Relaxed surfaces of TaNb2O3H (P4/mmm)

Miller indices refer to the conventional cell with roughly a = 4.2 Å, c = 4.2 Å. A slab's termination, or an adsorbate's site, needn't be the most stable one. Unless it was free, the lattice is the bulk crystal's, which may come from another functional.

A (001) slab (4 H, 8 Nb, 12 O and 4 Ta atoms), relaxed in r2SCAN with the first 14 atoms held:
28
Lattice="4.2124 0 0 0 4.2124 0 0 0 29.8584" pbc="T T F"
O 2.106 0 11.724
O 0 2.106 11.724
Ta 2.106 2.106 11.724
O 0 0 13.861
Nb 2.106 0 13.861
Nb 0 2.106 13.861
H 2.106 2.106 13.861
O 2.106 0 15.998
O 0 2.106 15.998
Ta 2.106 2.106 15.998
O 0 0 18.135
Nb 2.106 0 18.135
Nb 0 2.106 18.135
H 2.106 2.106 18.135
O 2.106 0 7.459
O 0 2.106 7.459
Ta 2.106 2.106 7.565
Nb 2.106 0 9.521
Nb 0 2.106 9.521
O 0 0 9.646
H 2.106 2.106 9.617
O 2.106 0 20.249
O 0 2.106 20.249
Ta 2.106 2.106 20.428
Nb 2.106 0 22.34
Nb 0 2.106 22.34
O 0 0 22.909
H 2.106 2.106 23.288

A (100) slab (4 H, 8 Nb, 12 O and 4 Ta atoms), relaxed in r2SCAN with the first 14 atoms held:
28
Lattice="4.2124 0 0 0 4.2738 0 0 0 29.6436" pbc="T T F"
O 0 0 11.662
Ta 2.106 0 11.662
Nb 0 2.137 11.662
H 2.106 2.137 11.662
O 2.106 0 13.769
O 0 2.137 13.769
Nb 2.106 2.137 13.769
O 0 0 15.875
Ta 2.106 0 15.875
Nb 0 2.137 15.875
H 2.106 2.137 15.875
O 2.106 0 17.981
O 0 2.137 17.981
Nb 2.106 2.137 17.981
H 2.106 2.137 6.726
O 0 0 7.327
Ta 2.106 0 7.528
Nb 0 2.137 7.471
O 2.106 0 9.538
O 0 2.137 9.525
Nb 2.106 2.137 9.496
O 0 0 20.041
H 2.106 2.137 20.082
Ta 2.106 0 20.161
Nb 0 2.137 20.16
Nb 2.106 2.137 22.1
O 2.106 0 22.163
O 0 2.137 22.191

A (102) slab (12 H, 24 Nb, 36 O and 12 Ta atoms), relaxed in r2SCAN:
84
Lattice="8.4249 0 0 0 9.4469 0 0 0 26.3344" pbc="T T F"
O 0.415 0.223 7.015
H 3.899 0.377 7.091
Nb 2.096 0.892 7.62
O 2.026 5.549 7.612
O 4.187 3.728 8.393
O 8.307 3.731 8.396
Ta 2.027 3.822 8.396
Nb 0 8.547 8.538
H 6.21 8.459 8.492
Ta 6.247 3.708 8.556
Nb 4.071 8.555 8.569
O 4.146 6.614 9.254
O 8.324 6.605 9.262
Nb 2.017 6.66 9.258
O 2.055 1.926 9.406
O 6.26 1.898 9.416
Nb 6.233 6.619 9.372
Nb 4.149 4.712 10.2
Nb 8.341 4.719 10.203
H 2.049 4.754 10.247
Ta 2.036 9.434 10.203
Ta 6.251 0.063 10.286
H 6.247 4.847 10.304
O 4.155 0.084 10.381
O 8.341 0.087 10.363
Nb 6.245 2.908 11.242
O 6.243 7.609 11.243
Nb 2.032 2.92 11.252
O 4.137 2.91 11.292
O 8.35 2.911 11.294
O 2.039 7.633 11.285
H 2.033 0.99 12.152
H 6.243 1.042 12.181
O 4.138 5.738 12.157
O 8.354 5.737 12.155
Ta 2.035 5.756 12.171
Ta 6.246 5.762 12.236
Nb 4.143 1.051 12.279
Nb 8.347 1.055 12.276
Nb 6.243 8.604 13.139
O 2.034 3.873 13.165
O 6.247 3.861 13.169
Nb 2.03 8.577 13.196
O 4.139 8.591 13.176
O 8.351 8.59 13.158
Ta 2.034 1.972 14.098
Nb 4.134 6.679 14.059
Nb 8.355 6.683 14.055
O 4.142 1.997 14.179
Ta 6.247 1.978 14.163
O 8.351 1.996 14.178
H 2.031 6.692 14.154
H 6.246 6.744 14.182
O 6.251 0.101 15.049
O 4.138 4.823 15.04
O 8.349 4.824 15.043
O 2.031 0.125 15.092
Nb 2.033 4.826 15.093
Nb 6.245 4.814 15.082
H 2.035 2.887 16.031
O 4.128 7.647 15.971
Ta 2.038 7.671 16.049
O 8.368 7.65 15.953
Nb 4.129 3.015 16.131
H 6.261 2.98 16.087
Nb 8.361 3.022 16.135
Ta 6.249 7.747 16.131
O 2.047 5.836 16.918
O 6.268 5.808 16.928
Nb 2.021 1.115 16.963
O 4.112 1.129 17.072
Nb 6.229 1.074 17.076
O 8.359 1.12 17.081
Ta 2.035 4.026 17.778
Nb 4.212 8.634 17.797
Nb 8.284 8.626 17.765
H 1.997 8.722 17.843
Ta 6.24 3.912 17.938
O 4.095 4.003 17.939
O 8.399 4.006 17.941
O 6.239 2.185 18.723
Nb 6.309 6.842 18.715
H 8.112 7.357 19.243
O 4.628 7.511 19.319

A (201) slab (12 H, 24 Nb, 36 O and 12 Ta atoms), relaxed in r2SCAN:
84
Lattice="8.4249 0 0 0 9.5293 0 0 0 26.2356" pbc="T T F"
O 0.455 5.573 7.01
H 3.952 5.263 7.2
O 2.011 0.106 7.598
Ta 2.112 4.912 7.656
O 4.176 1.988 8.344
Nb 2.034 1.894 8.36
O 8.311 1.993 8.356
Nb 6.242 2.046 8.506
Nb 4.043 6.699 8.537
Nb 8.42 6.716 8.525
H 6.188 6.857 8.455
Ta 2.013 8.623 9.243
O 4.147 8.659 9.277
O 8.313 8.665 9.277
O 6.256 3.831 9.437
O 2.051 3.851 9.362
Ta 6.229 8.623 9.428
H 2.04 1.009 10.206
Nb 4.144 1.066 10.154
Nb 8.332 1.06 10.162
Nb 6.248 5.734 10.228
Nb 2.033 5.834 10.201
H 6.243 0.95 10.28
O 8.332 5.728 10.326
O 4.154 5.737 10.353
Ta 2.032 2.889 11.179
O 4.134 2.895 11.248
Ta 6.24 2.87 11.216
O 8.354 2.897 11.246
O 6.228 7.665 11.219
O 2.032 7.655 11.268
O 4.131 0.074 12.122
O 8.353 0.075 12.12
H 2.028 4.834 12.142
H 6.239 4.77 12.127
Nb 2.031 0.035 12.157
Nb 6.243 0.059 12.2
Nb 4.136 4.795 12.232
Nb 8.34 4.785 12.232
O 2.029 1.975 13.089
O 6.242 1.968 13.147
O 4.133 6.738 13.129
Ta 6.235 6.71 13.092
O 8.345 6.735 13.107
Ta 2.023 6.762 13.144
Nb 2.031 3.884 14.036
Nb 4.127 8.687 14.004
Nb 8.349 8.677 14.004
O 4.14 3.868 14.115
Nb 6.244 3.908 14.078
O 8.344 3.869 14.114
H 6.241 8.638 14.094
H 2.026 8.702 14.108
O 4.141 1.046 14.99
O 8.346 1.048 14.987
Ta 2.028 1.073 15.02
O 2.015 5.807 15.017
O 6.244 5.817 14.967
Ta 6.245 1.054 15.057
O 4.119 7.744 15.91
O 8.366 7.735 15.882
H 6.252 2.934 16.029
H 2.031 2.993 15.956
Nb 6.245 7.638 16.034
Nb 2.036 7.739 16.008
Nb 4.12 2.882 16.074
Nb 8.356 2.877 16.082
O 2.044 0.112 16.799
Ta 2.017 4.849 16.807
O 6.263 0.092 16.873
O 4.1 4.808 16.958
Ta 6.225 4.85 16.992
O 8.36 4.813 16.959
Nb 2.03 1.897 17.73
Nb 4.207 6.756 17.711
Nb 8.256 6.773 17.698
H 1.976 6.615 17.78
O 4.099 1.95 17.88
Nb 6.246 2.049 17.875
O 8.389 1.955 17.891
O 6.224 3.837 18.637
Ta 6.324 8.56 18.58
H 8.165 8.209 19.036
O 4.668 7.899 19.225
